Relaxed surfaces of CTmS2MgSc (P3m1)

Miller indices refer to the conventional cell with roughly a = 3.5 Å, c = 9.0 Å. A slab's termination, or an adsorbate's site, needn't be the most stable one. Unless it was free, the lattice is the bulk crystal's, which may come from another functional.

A (01-12) slab (5 C, 5 Mg, 10 S, 5 Sc and 5 Tm atoms), relaxed in r2SCAN with the first 6 atoms held:
30
Lattice="3.5834 0 0 0 11.0197 0 0 0 25.8494" pbc="T T F"
Sc 0 0.218 12.778
C 1.792 1.808 12.947
S 1.792 5.576 12.883
Mg 0 7.401 12.89
S 1.792 9.235 12.892
Tm 0 3.463 13.071
S 1.792 2.015 7.591
S 1.792 5.726 7.615
Mg 0 3.861 7.789
Sc 0 7.819 7.894
C 1.792 9.281 8.046
Tm 0 10.964 7.988
Mg 1.792 5.633 10.227
S 0 3.823 10.296
Sc 1.792 9.508 10.267
C 0 0.086 10.386
S 0 7.45 10.377
Tm 1.792 1.72 10.484
Sc 1.792 1.964 15.354
C 0 3.533 15.486
S 0 7.362 15.475
S 0 10.981 15.48
Tm 1.792 5.22 15.575
Mg 1.792 9.169 15.59
Sc 0 3.716 17.781
C 1.792 5.336 17.878
Mg 0 10.952 17.998
S 1.792 1.768 18.143
Tm 0 6.897 18.102
S 1.792 9.111 18.235

A (11-20) slab (6 C, 6 Mg, 12 S, 6 Sc and 6 Tm atoms), relaxed in r2SCAN:
36
Lattice="6.2066 0 0 0 9.1056 0 0 0 24.2584" pbc="T T F"
S 1.134 3.222 7.403
S 5.168 6.283 7.478
Tm 4.982 1.272 7.736
Mg 3.131 4.758 7.76
C 3.051 0.019 8.034
Sc 1.181 7.968 7.967
Mg 0.032 4.708 9.089
C 6.172 0.118 9.315
S 4.189 3.198 9.342
Tm 1.989 1.484 9.38
Sc 4.143 7.899 9.396
S 2.075 6.196 9.47
S 1.028 3.252 11.222
S 5.196 6.218 11.198
Tm 5.133 1.387 11.256
Mg 3.121 4.733 11.306
C 3.09 0.086 11.37
Sc 1.047 7.977 11.36
C 6.194 0.086 12.889
Sc 4.151 7.977 12.899
Tm 2.029 1.387 13.003
S 4.132 3.252 13.036
Mg 0.018 4.733 12.952
S 2.092 6.218 13.061
S 5.178 6.196 14.788
C 3.069 0.118 14.943
Tm 5.092 1.484 14.879
S 1.085 3.198 14.916
Sc 1.039 7.899 14.862
Mg 3.135 4.708 15.17
C 6.154 0.019 16.224
Sc 4.284 7.968 16.291
Tm 1.878 1.272 16.522
Mg 0.028 4.758 16.499
S 2.064 6.283 16.78
S 4.237 3.222 16.856

A (01-13) slab (10 C, 10 Mg, 20 S, 10 Sc and 10 Tm atoms), relaxed in r2SCAN with the first 24 atoms held:
60
Lattice="7.1667 0 0 -1.7917 13.0225 0 0 0 26.1494" pbc="T T F"
Tm 1.792 1.698 11.132
Tm 5.375 1.698 11.132
C 0 0.051 11.337
C 3.583 0.051 11.337
Sc 0 11.482 11.484
Sc 3.583 11.482 11.484
S 1.792 9.541 11.99
S 5.375 9.541 11.99
Mg 0 7.742 12.349
Mg 3.583 7.742 12.349
S 1.792 5.951 12.701
S 5.375 5.951 12.701
Tm 0 3.916 13.302
Tm 3.583 3.916 13.302
C 1.792 2.269 13.507
C 5.375 2.269 13.507
Sc 0 0.678 13.654
Sc 3.583 0.678 13.654
S 0 11.759 14.16
S 3.583 11.759 14.16
Mg 1.792 9.961 14.519
Mg 5.375 9.961 14.519
S 0 8.169 14.871
S 3.583 8.169 14.871
S 1.792 4.645 7.349
S 5.375 1.48 8.127
Mg 0.21 2.992 8.084
Mg 3.374 2.991 8.083
S 1.792 1.16 8.218
Tm 1.812 12.432 9.007
Tm 5.354 12.434 9.008
C 0.002 10.82 9.372
C 3.582 10.839 9.368
Sc 1.777 9.354 9.499
Sc 5.388 9.357 9.493
Mg 1.795 5.556 9.657
S -0.022 7.346 9.7
S 3.606 7.352 9.7
Mg 5.372 5.642 10.261
S -0.021 3.748 10.451
S 3.604 3.747 10.451
Tm 1.792 6.07 15.431
Tm 5.375 6.123 15.367
Sc 1.792 2.795 15.717
C 0.007 4.457 15.659
C 3.576 4.457 15.659
Sc 5.375 2.878 15.966
S 0.025 0.965 16.385
S 3.558 0.963 16.386
Mg -0.003 12.186 16.625
Mg 3.587 12.211 16.63
S 1.794 10.451 17.197
S 5.372 10.452 17.218
Tm 0.009 8.331 17.515
Tm 3.574 8.33 17.515
C 5.375 6.768 17.583
C 1.792 6.69 17.688
Sc -0.133 5.208 17.856
Sc 3.716 5.208 17.856
S 5.375 3.489 18.552

A (01-11) slab (10 C, 10 Mg, 20 S, 10 Sc and 10 Tm atoms), relaxed in r2SCAN with the first 26 atoms held:
60
Lattice="7.1667 0 0 -1.7917 9.6199 0 0 0 29.9869" pbc="T T F"
Tm 0 2.632 12.159
Tm 3.583 2.632 12.159
S 1.792 4.718 12.54
S 5.375 4.718 12.54
Mg 0 6.476 13.034
Mg 3.583 6.476 13.034
S 1.792 8.243 13.525
S 5.375 8.243 13.525
Sc 1.792 0.584 13.949
Sc 5.375 0.584 13.949
C 0 2.071 14.536
C 3.583 2.071 14.536
Tm 1.792 3.633 15.096
Tm 5.375 3.633 15.096
S 0 5.719 15.478
S 3.583 5.719 15.478
Mg 1.792 7.477 15.971
Mg 5.375 7.477 15.971
S 0 9.244 16.462
S 3.583 9.244 16.462
Sc 0 1.585 16.887
Sc 3.583 1.585 16.887
C 1.792 3.072 17.473
C 5.375 3.072 17.473
Tm 0 4.634 18.033
Tm 3.583 4.634 18.033
S 1.791 6.705 7.379
Sc 0.15 8.363 8.339
Sc 3.432 8.361 8.339
C 5.376 9.607 8.836
C 3.583 0.07 8.938
Tm 5.387 1.65 9.29
Tm 1.781 1.657 9.295
S -0.009 3.688 9.44
S 3.593 3.678 9.43
Mg 1.796 5.486 9.587
Mg 5.371 5.285 10.166
S -0.023 7.139 10.536
S 3.606 7.139 10.536
Sc 5.378 9.171 11.019
Sc 1.789 9.229 11.11
C 1.794 1.079 11.618
C 5.373 1.084 11.624
S 1.781 6.755 18.489
S 5.385 6.75 18.5
Mg 3.583 8.478 18.963
Mg -0.001 8.492 19.057
S 0.025 0.638 19.477
S 3.557 0.635 19.477
Sc 1.796 2.649 19.711
Sc 5.369 2.595 20.023
C 3.569 4.144 20.286
C 0.011 4.151 20.288
Tm 1.788 5.57 20.9
Tm 5.379 5.576 20.911
S 3.582 7.5 21.577
S -0.003 7.856 21.689
Mg 2.011 9.36 21.815
Mg 5.152 9.362 21.815
S 5.372 1.43 22.482

A (01-12) slab (7 C, 7 Mg, 14 S, 7 Sc and 7 Tm atoms), relaxed in r2SCAN with the first 18 atoms held:
42
Lattice="3.5834 0 0 0 11.0197 0 0 0 30.9779" pbc="T T F"
Sc 0 0.218 12.778
C 1.792 1.808 12.947
S 1.792 5.576 12.883
Mg 0 7.401 12.89
S 1.792 9.235 12.892
Tm 0 3.463 13.071
Sc 1.792 1.966 15.343
S 0 7.323 15.447
C 0 3.555 15.511
Mg 1.792 9.149 15.454
S 0 10.983 15.456
Tm 1.792 5.211 15.635
Sc 0 3.714 17.907
S 1.792 1.711 18.02
S 1.792 9.071 18.011
Mg 0 10.897 18.018
C 1.792 5.303 18.076
Tm 0 6.958 18.199
S 1.792 2.014 7.59
S 1.792 5.725 7.62
Mg 0 3.86 7.791
Sc 0 7.816 7.895
C 1.792 9.278 8.043
Tm 0 10.962 7.984
Mg 1.792 5.628 10.236
S 0 3.816 10.297
Sc 1.792 9.506 10.261
C 0 0.082 10.384
S 0 7.45 10.377
Tm 1.792 1.718 10.482
Sc 1.792 5.461 20.488
S 0 3.46 20.61
C 0 7.032 20.618
S 0 10.856 20.605
Mg 1.792 1.648 20.712
Tm 1.792 8.716 20.708
Sc 0 7.213 22.915
C 1.792 8.834 23.009
Mg 0 3.43 23.127
Tm 0 10.396 23.231
S 1.792 5.264 23.276
S 1.792 1.588 23.362
